Relaxed structures: Fm-3m SrO(100) on Pbcn BiVO4(010)

2 cells of SrO(100) on 1 of BiVO4(010), with [010] along [100]; the film is strained by +2.1% and −2.6% in the plane and +0.4% along its normal. The learned potential PET-MAD placed the film on the substrate, for up to three pairs of terminations. DFT then relaxed up to 6 Å on each side of the interface, with the rest of the substrate held and the rest of the film rigid, and the same atoms of each slab alone.

The interface (8 Bi, 46 O, 14 Sr and 8 V atoms), relaxed in r2SCAN+rVV10:
76
Lattice="5.0138 0 0 0 5.2567 0 0 0 53.76" pbc="T T F"
O 3.266 0.197 6.58
O 1.741 2.43 6.587
V 2.506 1.311 7.536
Bi 0.001 3.939 7.555
O 3.788 2.207 8.448
O 1.23 0.415 8.454
O 1.199 3.08 9.3
O 3.816 4.799 9.297
V 2.506 3.944 10.137
Bi 0 1.316 10.247
O 3.222 2.84 11.17
O 1.792 5.048 11.171
O 4.276 0.214 12.526
O 0.737 2.415 12.526
Bi 2.507 3.942 13.421
V 0 1.314 13.574
O 1.279 0.438 14.43
O 3.735 2.19 14.43
O 1.279 3.066 15.239
O 3.735 4.819 15.239
V 0 3.942 16.095
Bi 2.507 1.314 16.247
O 4.276 2.842 17.142
O 0.737 5.043 17.142
O 3.244 0.214 18.489
O 1.769 2.415 18.489
Bi 0 3.942 19.384
V 2.507 1.314 19.536
O 1.228 0.438 20.392
O 3.786 2.19 20.392
O 1.228 3.066 21.201
O 3.786 4.819 21.201
V 2.507 3.942 22.057
Bi 0 1.314 22.209
O 3.244 2.842 23.104
O 1.769 5.043 23.104
O 4.296 0.208 24.476
O 0.717 2.423 24.476
Bi 2.51 3.947 25.362
V 0.001 1.315 25.513
O 1.323 0.458 26.346
O 3.696 2.177 26.347
O 1.26 3.051 27.193
O 3.761 4.843 27.186
Bi 2.51 1.319 28.093
V 0.002 3.948 28.098
O 4.216 2.838 29.052
O 0.794 5.062 29.053
Sr 1.232 0.004 31.634
Sr 3.784 2.652 31.634
O 3.718 0.051 31.715
O 1.298 2.604 31.716
O 1.244 0.004 34.208
Sr 3.754 0.02 34.214
Sr 1.263 2.639 34.214
O 3.773 2.653 34.208
Sr 1.255 0.015 36.791
O 3.762 0.015 36.791
O 1.255 2.643 36.791
Sr 3.762 2.643 36.791
O 1.255 0.015 39.377
Sr 3.762 0.015 39.377
Sr 1.255 2.643 39.377
O 3.762 2.643 39.377
Sr 1.255 0.015 41.962
O 3.762 0.015 41.962
O 1.255 2.643 41.962
Sr 3.762 2.643 41.962
O 1.254 0.012 44.546
Sr 3.762 0.017 44.547
Sr 1.255 2.645 44.547
O 3.761 2.64 44.546
O 3.761 0.005 47.032
O 1.254 2.634 47.032
Sr 1.254 0.013 47.104
Sr 3.761 2.642 47.104

The strained slab of Fm-3m SrO(100) alone (14 O and 14 Sr atoms), relaxed in r2SCAN+rVV10:
28
Lattice="5.0138 0 0 0 5.2567 0 0 0 28.8" pbc="T T F"
Sr 1.26 0.018 6.689
O 3.767 0.014 6.749
O 1.26 2.642 6.749
Sr 3.766 2.646 6.689
O 1.26 0.017 9.214
Sr 3.767 0.018 9.24
Sr 1.26 2.646 9.24
O 3.767 2.646 9.214
Sr 1.26 0.019 11.815
O 3.767 0.019 11.815
O 1.26 2.647 11.815
Sr 3.767 2.647 11.815
O 1.26 0.019 14.4
Sr 3.767 0.019 14.4
Sr 1.26 2.647 14.4
O 3.767 2.647 14.4
Sr 1.26 0.019 16.985
O 3.767 0.019 16.985
O 1.26 2.647 16.985
Sr 3.767 2.647 16.985
O 1.259 0.016 19.569
Sr 3.767 0.021 19.571
Sr 1.26 2.649 19.571
O 3.766 2.644 19.569
Sr 1.259 0.017 22.128
O 3.766 0.009 22.055
O 1.259 2.637 22.055
Sr 3.766 2.645 22.128
